Relaxed surfaces of YZr5N4 (C2/m)

Miller indices refer to the conventional cell with roughly a = 14.2 Å, b = 3.3 Å, c = 6.7 Å, beta = 104.5°. A slab's termination, or an adsorbate's site, needn't be the most stable one. Unless it was free, the lattice is the bulk crystal's, which may come from another functional.

A (100) slab (8 N, 2 Y and 10 Zr atoms), relaxed in RPBE with the first 7 atoms held:
20
Lattice="3.3436 0 0 0 6.736 0 0 0 26.8613" pbc="T T F"
N 1.672 1.407 12.197
Y 0 3.182 12.268
N 1.672 4.958 12.338
Zr 0 6.55 12.268
Zr 1.672 1.585 14.523
N 0 3.163 14.628
Zr 1.672 4.715 14.613
N 1.672 4.898 7.606
Zr 0 3.364 7.733
Zr 0 6.409 7.865
Zr 1.672 1.615 9.936
N 0 3.194 9.92
Zr 1.672 4.778 9.986
Zr 0 2.954 16.849
Zr 0 6.631 16.754
N 1.672 1.42 16.852
Zr 1.672 4.776 18.893
N 0 6.353 19.048
N 0 3.233 19.147
Y 1.672 1.409 19.173

A (100) slab with H added as an adsorbate (1 H, 16 N, 4 Y and 20 Zr atoms), relaxed in RPBE with the first 28 atoms held:
41
Lattice="6.6872 0 0 0 6.736 0 0 0 26.8613" pbc="T T F"
Y 1.672 1.409 6.439
Y 5.015 1.409 6.439
N 0 3.233 6.465
N 3.344 3.233 6.465
N 0 6.353 6.563
N 3.344 6.353 6.563
Zr 1.672 4.776 6.718
Zr 5.015 4.776 6.718
N 1.672 1.42 8.759
N 5.015 1.42 8.759
Zr 0 2.954 8.762
Zr 3.344 2.954 8.762
Zr 0 6.631 8.857
Zr 3.344 6.631 8.857
N 0 3.163 10.983
N 3.344 3.163 10.983
Zr 1.672 4.715 10.998
Zr 5.015 4.715 10.998
Zr 1.672 1.585 11.088
Zr 5.015 1.585 11.088
Y 0 3.182 13.344
Y 3.344 3.182 13.344
N 1.672 4.958 13.273
N 5.015 4.958 13.273
Zr 0 6.55 13.344
Zr 3.344 6.55 13.344
N 1.672 1.407 13.414
N 5.015 1.407 13.414
Zr 1.671 4.791 15.613
Zr 5.015 4.786 15.617
Zr 1.671 1.592 15.674
Zr 5.015 1.613 15.666
N 0.003 3.196 15.69
N 3.34 3.196 15.69
Zr 3.357 6.397 17.758
Zr 6.673 6.397 17.758
H 1.671 1.687 17.872
Zr 0 3.372 17.866
Zr 3.343 3.372 17.866
N 1.672 4.899 18.02
N 5.015 4.894 18.013

A (100) slab with H added as an adsorbate (1 H, 16 N, 4 Y and 20 Zr atoms), relaxed in RPBE with the first 28 atoms held:
41
Lattice="6.6872 0 0 0 6.736 0 0 0 26.8613" pbc="T T F"
Y 1.672 1.409 6.439
Y 5.015 1.409 6.439
N 0 3.233 6.465
N 3.344 3.233 6.465
N 0 6.353 6.563
N 3.344 6.353 6.563
Zr 1.672 4.776 6.718
Zr 5.015 4.776 6.718
N 1.672 1.42 8.759
N 5.015 1.42 8.759
Zr 0 2.954 8.762
Zr 3.344 2.954 8.762
Zr 0 6.631 8.857
Zr 3.344 6.631 8.857
N 0 3.163 10.983
N 3.344 3.163 10.983
Zr 1.672 4.715 10.998
Zr 5.015 4.715 10.998
Zr 1.672 1.585 11.088
Zr 5.015 1.585 11.088
Y 0 3.182 13.344
Y 3.344 3.182 13.344
N 1.672 4.958 13.273
N 5.015 4.958 13.273
Zr 0 6.55 13.344
Zr 3.344 6.55 13.344
N 1.672 1.407 13.414
N 5.015 1.407 13.414
Zr 1.679 4.776 15.623
Zr 5.008 4.776 15.623
Zr 1.677 1.626 15.663
Zr 5.01 1.626 15.663
N 0 3.212 15.713
N 3.344 3.197 15.686
Zr 3.344 6.413 17.725
Zr 0 6.49 17.842
Zr 0 3.27 17.93
Zr 3.344 3.383 17.87
N 1.659 4.908 17.986
N 5.028 4.908 17.986
H 0 1.482 19.04

A (100) slab with OH added as an adsorbate (1 H, 16 N, 1 O, 4 Y and 20 Zr atoms), relaxed in RPBE with the first 28 atoms held:
42
Lattice="6.6872 0 0 0 6.736 0 0 0 26.8613" pbc="T T F"
Y 1.672 1.409 6.439
Y 5.015 1.409 6.439
N 0 3.233 6.465
N 3.344 3.233 6.465
N 0 6.353 6.563
N 3.344 6.353 6.563
Zr 1.672 4.776 6.718
Zr 5.015 4.776 6.718
N 1.672 1.42 8.759
N 5.015 1.42 8.759
Zr 0 2.954 8.762
Zr 3.344 2.954 8.762
Zr 0 6.631 8.857
Zr 3.344 6.631 8.857
N 0 3.163 10.983
N 3.344 3.163 10.983
Zr 1.672 4.715 10.998
Zr 5.015 4.715 10.998
Zr 1.672 1.585 11.088
Zr 5.015 1.585 11.088
Y 0 3.182 13.344
Y 3.344 3.182 13.344
N 1.672 4.958 13.273
N 5.015 4.958 13.273
Zr 0 6.55 13.344
Zr 3.344 6.55 13.344
N 1.672 1.407 13.414
N 5.015 1.407 13.414
Zr 1.673 4.774 15.622
Zr 5.013 4.773 15.616
Zr 1.671 1.632 15.672
Zr 5.018 1.631 15.666
N 3.345 3.213 15.72
N 6.685 3.199 15.68
Zr 0.003 6.413 17.677
Zr 0.004 3.398 17.858
Zr 3.34 6.491 17.906
Zr 3.345 3.251 17.958
N 1.713 4.915 17.985
N 4.977 4.917 17.978
O 3.367 1.485 19.36
H 4.25 1.472 19.78

A (100) slab with OH added as an adsorbate (1 H, 16 N, 1 O, 4 Y and 20 Zr atoms), relaxed in RPBE with the first 26 atoms held:
42
Lattice="6.6872 0 0 0 6.736 0 0 0 26.8613" pbc="T T F"
N 1.672 4.898 6.356
N 5.015 4.898 6.356
Zr 0 3.364 6.483
Zr 3.344 3.364 6.483
Zr 0 6.409 6.615
Zr 3.344 6.409 6.615
Zr 1.672 1.615 8.686
Zr 5.015 1.615 8.686
N 0 3.194 8.67
N 3.344 3.194 8.67
Zr 1.672 4.778 8.736
Zr 5.015 4.778 8.736
N 1.672 1.407 10.947
N 5.015 1.407 10.947
Y 0 3.182 11.018
Y 3.344 3.182 11.018
Zr 0 6.55 11.018
Zr 3.344 6.55 11.018
N 1.672 4.958 11.088
N 5.015 4.958 11.088
Zr 1.672 1.585 13.273
Zr 5.015 1.585 13.273
N 0 3.163 13.378
N 3.344 3.163 13.378
Zr 1.672 4.715 13.363
Zr 5.015 4.715 13.363
Zr 3.343 6.643 15.524
Zr 0 6.655 15.482
N 1.676 1.422 15.64
N 5.011 1.422 15.64
Zr 0 2.944 15.591
Zr 3.344 2.945 15.617
Zr 1.673 4.771 17.64
Zr 5.014 4.772 17.64
N 0 6.25 17.607
N 0 3.345 17.774
N 3.344 6.388 17.818
N 3.344 3.194 17.913
Y 1.627 1.395 18.089
Y 5.063 1.396 18.09
O 0.001 1.299 19.789
H 0.001 2.083 20.363

A (100) slab (8 N, 2 Y and 10 Zr atoms), relaxed in r2SCAN with the first 10 atoms held:
20
Lattice="3.3206 0 0 0 6.6957 0 0 0 26.7627" pbc="T T F"
N 1.66 4.864 6.368
Zr 0 3.331 6.479
Zr 0 6.371 6.616
Zr 1.66 1.611 8.655
N 0 3.182 8.654
Zr 1.66 4.754 8.721
N 1.66 1.404 10.907
Y 0 3.167 10.979
Zr 0 6.515 10.979
N 1.66 4.929 11.051
Zr 1.66 1.574 13.213
N 0 3.165 13.3
Zr 1.66 4.703 13.324
Zr 0 6.61 15.406
N 1.66 1.43 15.525
Zr 0 2.951 15.51
Zr 1.66 4.766 17.531
N 0 6.33 17.682
Y 1.66 1.415 17.824
N 0 3.226 17.777

A (100) slab with O added as an adsorbate (16 N, 1 O, 4 Y and 20 Zr atoms), relaxed in r2SCAN with the first 20 atoms held:
41
Lattice="6.6411 0 0 0 6.6957 0 0 0 26.7627" pbc="T T F"
Y 1.66 1.403 6.434
Y 4.981 1.403 6.434
N 0 3.214 6.478
N 3.321 3.214 6.478
N 0 6.321 6.579
N 3.321 6.321 6.579
Zr 1.66 4.754 6.727
Zr 4.981 4.754 6.727
N 1.66 1.417 8.736
N 4.981 1.417 8.736
Zr 0 2.94 8.743
Zr 3.321 2.94 8.743
Zr 0 6.599 8.853
Zr 3.321 6.599 8.853
N 0 3.145 10.944
N 3.321 3.145 10.944
Zr 1.66 4.69 10.95
Zr 4.981 4.69 10.95
Zr 1.66 1.576 11.051
Zr 4.981 1.576 11.051
N 1.659 4.91 13.219
N 4.98 4.909 13.22
N 1.659 1.399 13.305
N 4.98 1.394 13.296
Y 3.322 3.161 13.283
Y 6.638 3.16 13.283
Zr 0.002 6.493 13.29
Zr 3.317 6.493 13.29
Zr 1.659 4.75 15.519
Zr 4.979 4.722 15.533
Zr 1.659 1.578 15.553
Zr 4.979 1.564 15.554
N 0.017 3.156 15.619
N 3.3 3.156 15.619
Zr 0.032 6.397 17.617
Zr 3.287 6.397 17.617
O 1.658 1.492 17.841
Zr 0.018 3.3 17.762
Zr 3.298 3.299 17.763
N 1.659 4.822 17.872
N 4.98 4.824 17.878
